Relaxed point defects in NiW2B2 (Immm)

Each is one defect in a periodic cell, named by the atoms that it adds and removes. Nearby atoms may have rearranged, and its site needn't be the most stable one. Unless it was free, the lattice is the bulk crystal's, which may come from another functional.

One interstitial H atom (B16HNi8W16), relaxed in r2SCAN with the lattice free:
41
Lattice="-0.0076 -4.5514 6.3801 0.0076 4.5514 6.3801 -7.0702 13.6425 0" pbc="T T T"
W -2.087 4.537 1.584
Ni -3.508 6.808 1.583
W -4.931 9.083 1.581
W -1.363 2.285 3.142
B -3.51 5.466 3.183
B -3.517 8.148 3.178
W -5.628 11.361 3.186
Ni -7.053 13.64 3.201
H -2.075 1.789 4.781
W -2.087 4.554 4.781
Ni -3.513 6.807 4.781
W -4.935 9.076 4.781
B -7.045 10.428 4.781
B -7.045 12.281 4.781
B -6.97 14.986 4.781
B -7.023 16.842 4.781
W -1.363 2.285 6.42
B -3.509 3.615 6.38
B -3.51 5.466 6.378
W -5.625 6.811 6.386
W -1.384 6.814 6.376
B -3.517 8.148 6.383
Ni -7.051 9.084 6.378
B -3.543 9.991 6.394
W -5.628 11.361 6.376
Ni -7.053 13.64 6.36
W -2.087 4.537 7.977
Ni -3.508 6.808 7.978
W -4.931 9.083 7.98
B -7.038 10.424 7.965
B -7.031 12.298 7.955
B -7.03 14.976 7.976
B -7.023 16.849 7.986
B -3.55 5.44 9.547
W -1.392 2.263 9.565
B -3.502 8.167 9.562
W -5.617 11.362 9.556
Ni -7.043 13.636 9.564
W -2.107 4.494 11.161
Ni -3.562 6.819 11.161
W -4.924 9.09 11.161
